Relaxed structures: Fm-3m KBr(110) on I-42d ZnSnSb2(110)

2 cells of KBr(110) on 1 of ZnSnSb2(110), with [1-12] along [1-11]; the film is strained by −3.6% and −3.9% in the plane and +3.2% along its normal. The learned potential PET-MAD placed the film on the substrate, for up to three pairs of terminations. DFT then relaxed up to 6 Å on each side of the interface, with the rest of the substrate held and the rest of the film rigid, and the same atoms of each slab alone.

The interface (16 Br, 16 K, 20 Sb, 10 Sn and 10 Zn atoms), relaxed in r2SCAN+rVV10:
72
Lattice="7.7172 0 0 -2.595 7.2678 0 0 0 53.76" pbc="T T F"
Sb -1.461 6.548 7.124
Sb 3.665 2.76 7.165
Zn 3.426 0.208 7.926
Sn 6.096 3.931 7.919
Sb 2.646 6.464 9.511
Zn -2.51 7.201 9.472
Sn 2.552 3.642 9.608
Sb -0.058 2.574 9.771
Sb -1.382 6.269 11.702
Sn 3.859 0 11.839
Zn -1.298 3.634 11.839
Sb 3.919 2.823 11.958
Sb 0.06 2.823 13.943
Sn 0 0 14.062
Zn 2.561 3.634 14.062
Sb 2.484 6.262 14.181
Sb 3.782 2.628 16.166
Zn 3.859 0 16.285
Sn -1.298 3.634 16.285
Sb -1.238 6.457 16.404
Sb 2.621 6.457 18.389
Zn 0 0 18.508
Sn 2.561 3.634 18.508
Sb -0.077 2.628 18.627
Sb -1.375 6.262 20.612
Sn 3.859 0 20.731
Zn -1.298 3.634 20.731
Sb 3.919 2.823 20.85
Sb 0.064 2.804 22.804
Zn 2.556 3.636 22.948
Sn -2.579 7.249 22.965
Sb 2.488 6.268 23.064
Sb 3.841 2.555 25.008
Sn -1.278 3.644 25.12
Zn 1.326 7.184 25.215
Sb -1.216 6.454 25.302
Zn 7.454 0.074 27.13
Sn 2.426 3.818 27.067
Sb -0.125 2.707 27.485
Sb 2.402 6.544 27.486
Br 3.161 3.144 29.778
Br -2.001 6.853 29.847
K 0.514 5.07 30.042
K 5.729 1.372 30.109
K 4.417 5.038 32.231
K 1.84 1.377 32.265
Br -0.721 3.22 32.388
Br 1.83 6.834 32.401
K 5.711 1.39 34.711
Br 3.133 3.207 34.711
K 0.555 5.024 34.711
Br -2.023 6.841 34.711
K 1.853 1.39 37.1
Br -0.725 3.207 37.1
K 4.414 5.024 37.1
Br 1.836 6.841 37.1
K 5.711 1.39 39.489
Br 3.133 3.207 39.489
K 0.555 5.024 39.489
Br -2.023 6.841 39.489
K 1.853 1.39 41.878
Br -0.725 3.207 41.878
K 4.414 5.024 41.878
Br 1.836 6.841 41.878
K 5.719 1.391 44.301
Br 3.14 3.203 44.267
K 0.563 5.025 44.301
Br -2.016 6.837 44.267
K 1.858 1.383 46.573
Br -0.714 3.207 46.641
K 4.42 5.017 46.573
Br 1.847 6.841 46.641

The strained slab of Fm-3m KBr(110) alone (16 Br and 16 K atoms), relaxed in r2SCAN+rVV10:
32
Lattice="7.7172 0 0 -2.595 7.2678 0 0 0 30.24" pbc="T T F"
K 5.726 1.378 6.842
Br 3.15 3.196 6.774
K 0.57 5.012 6.842
Br -2.006 6.83 6.774
K 1.865 1.382 9.112
Br -0.714 3.199 9.147
K 4.426 5.016 9.112
Br 1.847 6.833 9.147
K 5.719 1.383 11.535
Br 3.141 3.2 11.535
K 0.563 5.017 11.535
Br -2.015 6.834 11.535
K 1.86 1.383 13.924
Br -0.718 3.2 13.924
K 4.421 5.017 13.924
Br 1.844 6.834 13.924
K 5.719 1.383 16.313
Br 3.141 3.2 16.313
K 0.563 5.017 16.313
Br -2.015 6.834 16.313
K 1.86 1.383 18.702
Br -0.718 3.2 18.702
K 4.421 5.017 18.702
Br 1.844 6.834 18.702
K 5.727 1.384 21.126
Br 3.147 3.196 21.091
K 0.57 5.018 21.126
Br -2.009 6.83 21.091
K 1.866 1.376 23.397
K 4.427 5.01 23.397
Br -0.706 3.2 23.466
Br 1.855 6.834 23.466
